Relaxed structures: amorphous Hf44Al23Ta18Zr15 oxide

A learned potential made each cell by melting and quenching, and DFT then relaxed it at 0 K.

A cell of the glass, with its volume free (Al8Hf15O67Ta6Zr5), relaxed in r2SCAN+rVV10:
101
Lattice="10.761 0 0 0 10.761 0 0 0 10.761" pbc="T T T"
O 3.65 0.109 0.125
O 4.912 4.886 0.057
Hf 1.944 6.853 0.199
O 2.105 2.233 0.341
Ta 6.33 5.961 0.537
Al 7.572 10.018 0.533
O 4.869 2.237 0.602
O 10.694 4.313 0.691
O 1.125 8.893 0.657
Hf 7.33 2.695 0.807
Hf 3.393 3.853 0.753
Hf 0.025 2.259 0.891
O 3.481 8.031 0.929
O 9.259 9.325 1.052
O 7.218 0.694 1.571
O 8.107 6.22 1.578
O 0.246 6.55 1.566
O 6.752 9.024 1.75
O 2.719 5.514 1.844
Ta 3.77 1.24 2.007
O 10.24 0.902 2.249
O 8.929 3.175 2.154
O 5.509 6.559 2.201
Hf 2.54 9.311 2.247
O 6.6 3.914 2.383
O 2.108 0.483 2.457
O 4.429 10.152 2.491
O 3.419 3.01 2.587
Ta 0.764 5.135 2.697
Al 6.172 10.528 2.799
O 0.665 3.178 2.855
Al 8.17 4.728 3.032
Hf 9.902 9.74 2.954
O 5.39 1.41 3.228
Hf 6.977 7.757 3.301
O 0.836 8.96 3.484
Hf 3.974 6.378 3.567
O 9.908 5.293 3.692
O 8.958 8.169 3.825
Zr 9.788 2.274 3.861
O 3.067 8.193 3.865
O 7.611 6.032 4.134
O 1.716 6.091 4.057
O 6.939 9.732 4.183
Zr 6.146 2.959 4.258
O 4.815 4.677 4.304
O 9.441 0.271 4.482
O 8.121 3.443 4.514
O 5.407 7.67 4.534
Al 9.244 6.624 4.811
Al 1.409 7.787 4.805
O 6.875 1.272 5.413
O 10.648 7.424 5.661
O 10.408 2.762 5.769
O 3.673 6.455 5.754
Hf 8.037 10.379 5.841
Zr 4.293 8.542 6.003
O 4.478 10.524 5.98
O 5.052 2.951 6.081
Ta 4.013 4.612 6.146
O 2.333 3.999 6.231
O 2.202 8.672 6.185
O 8.89 5.822 6.378
Hf 5.446 1.153 6.922
O 8.142 8.551 6.88
Al 0.047 1.579 7.036
O 9.423 0.471 7.106
Hf 9.09 3.946 7.105
O 1.426 0.578 7.355
Al 1.552 9.594 7.492
O 7.577 2.837 7.555
O 0.821 5.71 7.635
Zr 9.973 7.009 7.726
O 6.947 10.75 7.67
O 5.218 8.456 7.838
O 4.024 4.875 8.029
O 0.089 8.953 8.218
O 10.092 2.604 8.3
Ta 2.128 4.591 8.3
O 4.301 1.287 8.635
O 1.877 2.789 8.557
Hf 7.153 8.807 8.606
Hf 8.452 1.389 8.756
O 9.342 5.209 8.774
O 2.76 9.755 8.765
O 2.969 7.203 9.299
Hf 2.304 0.96 9.359
O 8.733 7.742 9.459
O 8.52 10.194 9.695
O 6.738 1.752 9.827
Zr 4.173 8.681 9.798
O 0.16 7.109 9.911
O 0.411 0.254 10.083
Al 5.214 0.909 10.119
O 6.121 7.361 10.069
O 6.001 9.982 10.12
O 2.164 4.893 10.199
Ta 10.394 9.185 10.165
O 9.075 2.076 10.625
O 7.586 4.587 10.626
Hf 9.482 5.752 10.725

A cell of the glass, with its volume free (Al8Hf15O67Ta6Zr5), relaxed in r2SCAN+rVV10:
101
Lattice="10.662 0 0 0 10.662 0 0 0 10.662" pbc="T T T"
O 2.32 9.272 0.065
O 0.686 0.958 0.192
O 5.953 2.827 0.222
O 0.481 3.436 0.24
Zr 6.397 7.849 0.519
O 8.516 7.714 0.615
Al 8.96 9.416 0.64
O 4.882 9.982 0.674
O 7.114 5.774 0.817
O 3.041 3.819 0.861
O 10.403 5.985 0.859
O 2.364 6.303 1.004
O 0.055 9.08 0.994
Hf 1.839 2.183 1.17
Al 3.971 5.396 1.247
O 8.358 1.813 1.38
Hf 7.228 3.854 1.435
O 4.745 6.983 1.667
Zr 1.7 8.153 1.697
Al 4.141 10.502 2.133
O 5.185 4.472 2.169
O 8.457 9.976 2.269
O 2.959 1.089 2.501
Al 9.85 5.861 2.56
O 6.6 8.208 2.706
Ta 7.462 0.926 2.846
O 3.437 9.011 2.784
O 0.765 2.352 2.891
O 9.018 4.3 2.857
O 5.499 0.442 3.07
O 6.668 2.71 3.127
O 9.062 7.228 3.391
Ta 5.038 7.426 3.521
Al 8.099 8.747 3.549
O 0.621 6.091 3.615
O 1.059 8.678 3.614
O 2.942 3.782 3.834
Hf 5.067 3.783 4.041
O 3.228 6.806 3.958
Hf 9.868 2.865 4.089
O 8.622 1.262 4.28
O 5.779 5.893 4.316
Hf 2.278 1.83 4.386
O 7.054 10.054 4.476
Hf 2.621 8.797 4.839
Hf 2.079 5.333 4.862
Hf 10.42 7.638 4.944
O 3.142 0.035 5.003
O 4.424 2.082 5.006
O 4.786 8.744 5.023
O 9.164 9.14 4.977
Hf 5.242 0.21 5.121
O 0.576 3.893 5.058
O 0.447 1.227 5.171
O 6.485 3.787 5.537
O 4.155 4.754 5.836
Al 8.214 10.377 5.856
O 1.744 7.249 6.007
O 9.062 3.204 6.133
O 9.892 6.208 6.232
O 6.84 7.174 6.243
O 0.956 9.448 6.276
O 6.735 0.984 6.395
Ta 6.051 5.526 6.417
O 2.247 1.926 6.634
O 1.778 4.83 6.85
Zr 10.419 4.511 7.012
O 9.345 0.402 7.077
Ta 0.54 0.832 7.076
Hf 7.362 2.816 7.1
Hf 3.251 3.494 7.201
O 7.636 9.32 7.27
O 7.241 4.766 7.728
O 4.853 6.394 7.664
Ta 1.609 8.311 7.822
O 3.415 8.89 7.803
Hf 6.062 8.183 7.886
O 5.006 3.007 8.182
O 0.022 2.302 8.274
O 5.616 10.219 8.511
O 1.509 10.471 8.513
Hf 7.682 10.634 8.782
O 7.952 1.962 8.88
O 10.369 5.299 8.94
O 2.235 6.673 8.918
O 2.637 3.893 9.041
O 0.205 8.435 9.024
Al 3.964 6.547 9.164
O 7.207 7.216 9.172
Zr 3.894 10.108 9.632
O 4.822 7.99 9.715
O 9.454 10.593 9.917
Ta 4.372 3.178 10.015
Zr 8.704 6.018 10.128
Al 0.63 9.947 10.114
Hf 9.681 2.175 10.172
O 4.559 5.253 10.194
O 3.459 1.484 10.287
Hf 1.278 5.167 10.269
O 8.587 3.949 10.531
O 7.279 9.67 10.518

A cell of the glass, with its volume free (Al8Hf15O67Ta6Zr5), relaxed in r2SCAN+rVV10:
101
Lattice="10.8094 0 0 0 10.8094 0 0 0 10.8094" pbc="T T T"
O 2.248 2.06 0.053
O 3.181 8.009 0.135
Hf 3.696 10.014 0.116
Hf 10.48 5.651 0.236
Hf 7.197 9.778 0.239
O 1.459 10.184 0.661
O 5.451 2.703 0.825
Hf 7.653 2.999 0.785
O 7.444 0.934 1.057
Hf 10.655 9.029 1.073
O 9.604 3.744 1.255
Ta 4.157 6.815 1.318
O 5.461 9.972 1.39
O 3.681 0.797 1.545
Al 1.905 0.881 1.539
O 7.255 5.037 1.522
O 9.475 6.948 1.548
Al 7.615 7.034 1.619
O 7.887 8.883 1.994
Hf 5.622 1.128 2.224
O 3.349 5.426 2.212
O 5.809 7.252 2.207
O 0.767 1.821 2.5
O 0.645 5.462 2.624
O 3.6 8.312 2.626
O 10.084 10.348 2.624
O 7.158 2.778 2.786
O 0.682 8.086 2.796
Zr 10.803 3.578 3.054
O 1.936 10.508 3.096
Ta 7.38 4.606 3.419
O 7.914 6.5 3.45
Al 2.223 5.473 3.551
Hf 5.46 8.765 3.646
O 6.446 10.611 3.634
Hf 9.963 6.638 3.688
Zr 8.363 9.875 3.716
O 9.257 4.529 3.937
Ta 2.108 8.695 3.89
Hf 0.382 0.521 4.125
O 4.796 1.689 4.052
O 1.845 3.94 4.3
O 5.749 4.723 4.346
O 2.327 6.922 4.497
O 9.583 8.395 4.577
O 7.169 8.553 4.736
O 3.859 9.792 4.698
O 10.602 2.48 4.936
O 9.284 0.371 5.001
Al 3.727 0.816 5.2
O 7.535 2.832 5.338
O 1.947 1.088 5.414
O 5.052 7.665 5.405
O 0.954 9.548 5.353
Hf 5.531 3.079 5.454
Al 9.045 1.988 5.65
O 10.652 6.185 5.58
O 3.803 2.423 6.149
Hf 1.947 3.173 6.212
Al 4.2 8.923 6.349
Hf 10.142 8.432 6.533
Hf 6.943 7.821 6.572
O 3.285 4.727 6.742
O 3.963 0.022 6.856
O 8.667 6.839 6.926
O 8.804 4.212 7.05
O 2.663 8.56 7.098
O 6.183 1.685 7.225
O 5.973 4.209 7.218
O 8.466 9.295 7.231
O 5.732 9.237 7.259
Zr 1.927 10.615 7.316
O 8.851 1.65 7.381
Ta 10.137 5.54 7.43
O 0.684 4.116 7.611
Ta 7.483 3.082 7.774
O 1.748 1.788 7.895
O 0.333 7.225 7.9
O 0.091 9.925 7.867
O 5.818 6.665 8.089
Ta 4.353 5.11 8.187
Hf 5.545 0.123 8.295
Zr 9.311 0.074 8.774
O 3.12 6.373 8.821
Zr 1.945 7.888 9.049
O 2.588 9.898 9.167
O 7.326 0.093 9.256
O 4.02 3.667 9.323
O 9.622 5.492 9.301
Hf 0.961 2.809 9.483
O 7.475 3.252 9.596
O 10.231 1.631 9.714
Al 5.899 7.399 9.69
O 4.482 0.84 9.82
O 5.4 9.151 9.815
O 1.133 4.514 10.501
O 9.306 9.768 10.539
Al 4.04 2.399 10.59
O 5.047 6.144 10.616
O 0.561 7.503 10.63
O 7.303 7.649 10.703

A cell of the glass, with its volume free (Al8Hf15O67Ta6Zr5), relaxed in r2SCAN+rVV10:
101
Lattice="10.6032 0 0 0 10.6032 0 0 0 10.6032" pbc="T T T"
O 3.173 6.244 0.248
Hf 8.172 2.241 0.346
Hf 1.082 2.661 0.492
O 1.152 4.853 0.659
O 0.787 9.692 0.826
O 9.715 3.392 0.855
O 9.677 6.5 0.865
Zr 2.926 10.2 0.882
O 6.823 3.79 1.065
O 3.992 8.336 1.305
O 9.155 0.591 1.491
Ta 5.017 2.489 1.508
O 6.617 6.352 1.459
O 6.93 8.949 1.473
O 6.715 1.333 1.55
Al 10.108 4.911 1.576
O 4.161 0.848 1.777
O 2.661 3.14 1.864
O 4.666 4.517 1.912
Hf 2.758 5.243 1.955
O 0.849 1.536 2.347
Zr 8.415 7.2 2.278
O 9.306 8.932 2.415
Hf 5.486 7.926 2.476
O 8.465 5.009 2.638
Hf 7.672 10.392 2.65
Hf 0.314 10.168 2.724
Ta 6.395 4.809 2.935
O 2.356 9.758 2.934
O 2.311 6.809 3.026
O 0.375 4.514 3.059
O 5.813 2.942 3.45
Ta 1.719 2.817 3.64
O 5.39 6.253 3.621
O 7.073 8.561 3.867
O 4.525 8.778 4.142
O 9.134 6.76 4.23
Ta 2.526 8.229 4.22
O 0.617 8.602 4.157
O 2.916 1.558 4.26
O 2.678 4.355 4.269
O 6.644 0.39 4.397
O 9.443 10.511 4.373
O 8.539 2.444 4.51
Zr 9.351 4.565 4.585
Al 6.778 2.142 4.736
O 7.128 4.673 4.728
O 0.297 2.766 4.872
Hf 9.436 8.468 5.206
Ta 5.994 9.253 5.465
O 2.999 6.71 5.606
Al 2.088 5.197 5.72
Ta 9.745 1.388 5.777
Hf 2.902 0.526 5.937
O 0.349 5.087 5.947
O 2.444 9.116 5.924
O 4.834 0.014 6.244
O 0.779 0.486 6.217
O 7.692 8.631 6.347
O 6.692 2.56 6.444
Al 6.774 4.426 6.501
O 8.613 4.478 6.592
O 4.894 4.259 6.679
O 10.528 8.015 6.727
O 5.212 8.051 6.703
O 8.473 0.642 6.895
O 2.666 2.179 7.086
Hf 4.42 6.207 7.216
O 6.52 6.032 7.333
O 10.368 2.559 7.4
Al 10.14 4.329 7.396
O 2.577 4.976 7.446
Zr 1.484 8.617 7.807
O 2.732 10.418 7.934
Hf 6.978 1.333 8.115
Hf 3.939 3.235 8.317
Hf 7.079 7.876 8.292
O 6.268 9.84 8.29
Hf 1.209 1.343 8.383
O 4.959 1.45 8.388
Al 4.521 10.323 8.35
O 3.121 7.301 8.526
O 0.335 10.078 8.636
O 10.452 5.197 8.863
O 4.639 5.028 9.061
O 7.248 3.124 9.236
O 2.016 3.392 9.341
Hf 1.877 5.606 9.342
O 7.993 6.073 9.387
O 0.76 7.378 9.367
O 8.812 8.392 9.38
Al 9.666 6.72 9.631
O 5.677 7.249 9.627
O 8.015 0.62 9.718
O 3.953 9.477 9.822
O 10.366 1.575 9.927
Hf 6.414 5.143 10.064
Al 4.046 7.699 10.149
Zr 9.695 10.11 10.205
O 2.221 1.093 10.278
O 4.617 2.844 10.38

A cell of the glass, with its volume free (Al7Hf15O68Ta7Zr5), relaxed in r2SCAN+rVV10:
102
Lattice="10.6377 0 0 0 10.6377 0 0 0 10.6377" pbc="T T T"
O 8.727 6.51 0.028
O 5.024 5.346 0.231
O 2.125 5.504 0.226
O 2.994 1.142 0.251
O 6.348 2.299 0.835
O 6.245 7.861 0.849
O 8.853 2.044 1.024
O 0.915 3.167 1.015
O 7.434 4.621 0.99
O 7.412 10.127 1.184
O 3.817 3.014 1.444
O 0.003 5.878 1.368
O 3.707 9.774 1.424
Al 4.48 8.148 1.595
Al 8.932 5.494 1.696
O 0.525 0.558 1.871
Al 3.747 0.999 1.868
Al 1.668 6.354 1.908
Zr 5.556 3.852 2.012
Ta 10.374 2.317 2.158
O 3.552 6.701 2.209
Hf 7.323 1.171 2.306
O 1.437 8.084 2.328
O 9.375 8.904 2.298
Hf 7.376 8.547 2.563
O 5.322 0.804 2.66
Ta 0.378 9.51 2.727
O 8.021 6.534 2.813
O 9.588 4.107 2.865
O 5.367 8.519 3.151
O 5.851 5.487 3.301
O 6.791 2.887 3.41
O 3.052 0.896 3.533
O 1.678 5.499 3.504
O 9.071 1.538 3.628
O 7.157 10.323 3.83
O 0.797 2.539 3.925
O 3.97 3.86 3.877
Zr 3.892 5.839 4.033
Hf 4.775 10.207 4.263
Hf 0.198 4.567 4.458
O 0.209 9.971 4.531
Ta 7.204 6.136 4.633
O 7.945 8.085 4.646
O 3.182 8.928 4.909
Hf 3.056 2.336 4.974
O 9.265 5.78 5.061
Zr 7.779 2.634 5.156
Hf 10.515 1.136 5.333
O 5.44 6.714 5.35
Al 7.711 9.732 5.445
O 4.448 1.018 5.712
O 7.007 4.486 5.675
O 1.634 3.981 5.802
O 0.64 7.266 5.842
O 8.442 0.719 5.946
O 3.026 6.235 5.921
O 9.699 3.114 5.965
O 5.986 9.455 5.954
O 1.723 1.35 6.169
Ta 9.44 7.322 6.382
Ta 2.432 8.133 6.395
O 6.433 2.265 6.547
O 3.978 3.686 6.639
O 7.553 6.725 6.649
O 9.009 9.149 6.727
Hf 5.742 7.727 7.115
Ta 2.488 4.873 7.252
O 1.31 9.386 7.26
O 10.411 0.838 7.48
Hf 5.842 4.038 7.463
O 3.94 8.518 7.532
Hf 5.281 0.907 7.719
Al 8.672 0.383 7.814
Al 1.622 0.681 7.897
O 6.989 10.519 8.043
O 0.69 4.805 8.096
O 3.366 0.534 8.224
Zr 10.285 3.016 8.162
O 4.988 5.977 8.198
O 9.878 7.067 8.191
O 2.374 6.624 8.275
O 8.504 2.017 8.606
O 1.383 2.291 8.867
O 5.674 2.568 8.851
O 7.182 4.672 8.892
O 6.763 7.816 8.902
Hf 0.015 9.008 8.897
O 3.242 4.244 8.998
O 8.984 9.975 9.36
O 1.345 10.329 9.504
O 5.236 10.4 9.677
O 9.596 4.029 9.799
Ta 3.612 6.14 9.763
Hf 10.612 5.947 9.921
Zr 7.004 9.544 9.927
Hf 3.289 9.982 10.011
Hf 7.664 3.057 10.123
Hf 6.83 6.202 10.195
O 0.659 7.808 10.232
O 3.797 7.912 10.406
Hf 2.51 3.043 10.51

A cell of the glass, with its volume free (Al8Hf15O67Ta6Zr5), relaxed in r2SCAN+rVV10:
101
Lattice="10.5818 0 0 0 10.5818 0 0 0 10.5818" pbc="T T T"
O 7.022 0.508 0.135
Al 7.266 4.13 0.091
Hf 2.144 6.532 0.055
O 5.09 9.192 0.052
O 5.534 3.339 0.248
O 2.334 8.761 0.247
O 4.485 0.977 0.539
O 8.936 4.93 0.482
Hf 9.003 8.274 0.731
Hf 1.351 2.44 0.822
O 6.409 5.557 0.771
O 7.9 2.674 0.961
Ta 3.642 9.907 1.237
O 2.181 0.599 1.311
O 10.347 1.095 1.301
O 4.207 7.047 1.315
O 7.114 8.144 1.527
Hf 6.157 1.613 1.63
O 3.149 3.115 1.742
Hf 4.686 4.808 1.651
O 0.454 3.716 2.022
O 1.661 6.729 2.047
O 9.087 6.714 2.29
O 10.311 8.947 2.251
Hf 9.423 4.611 2.513
O 5.187 10.382 2.543
Zr 0.748 0.036 2.746
O 2.738 9.264 2.869
O 5.48 3.232 2.986
Al 7.308 7.09 2.999
O 5.763 6.07 3.231
O 7.241 0.885 3.262
O 3.45 5.091 3.31
Hf 3.541 7.095 3.274
Hf 0.265 7.275 3.453
O 7.989 3.643 3.561
Hf 3.487 2.943 3.678
O 10.185 1.374 3.815
O 2.332 1.211 3.854
O 7.413 8.529 4.099
O 10.414 5.446 4.197
O 4.655 8.49 4.341
Ta 6.16 10.097 4.315
O 7.924 6.094 4.428
O 1.973 7.531 4.617
Zr 8.475 1.962 4.716
Hf 6.46 4.608 4.706
O 0.904 9.977 4.801
Hf 3.054 9.897 4.922
O 2.049 3.449 4.976
O 9.804 8.031 5.048
O 4.697 0.467 5.053
O 4.567 3.82 5.375
Hf 0.907 1.758 5.453
O 9.995 3.209 5.538
O 7.288 0.525 5.652
Ta 7.975 7.521 5.874
Al 10.183 4.923 6.008
Al 10.209 9.521 6.013
O 7.44 3.41 6.115
O 3.627 6.218 6.237
O 6.305 6.21 6.211
O 9.76 0.672 6.309
O 6.321 8.726 6.255
O 2.375 0.651 6.415
Ta 3.032 4.367 6.451
O 1.252 5.42 6.598
O 3.425 8.697 6.597
Zr 1.823 7.37 6.763
Ta 4.999 7.535 6.846
O 9.11 6.256 6.864
O 8.669 9.074 6.907
Al 8.086 0.184 7.235
O 1.677 2.906 7.325
O 0.632 8.905 7.351
Al 8.226 3.334 7.716
O 9.863 4.148 7.848
O 3.92 4.26 8.042
O 6.706 10.252 8.219
Hf 2.768 1.206 8.271
O 8.363 1.665 8.317
O 5.25 7.28 8.642
O 4.737 1.929 8.737
Al 0.813 3.602 8.746
O 2.131 7.373 8.744
O 3.798 10.136 8.7
O 7.585 4.394 8.961
O 1.232 0.447 9.217
Zr 9.386 5.736 9.293
Ta 5.441 0.215 9.4
Hf 0.9 9.117 9.372
Al 4.135 3.496 9.633
O 0.877 5.149 9.641
O 2.436 2.816 9.689
O 7.957 7.274 9.793
O 10.459 2.665 9.918
O 9.565 9.805 10.087
O 10.547 7.373 10.294
Zr 9.019 1.277 10.361
O 3.579 5.067 10.511
Hf 6.001 7.363 10.546
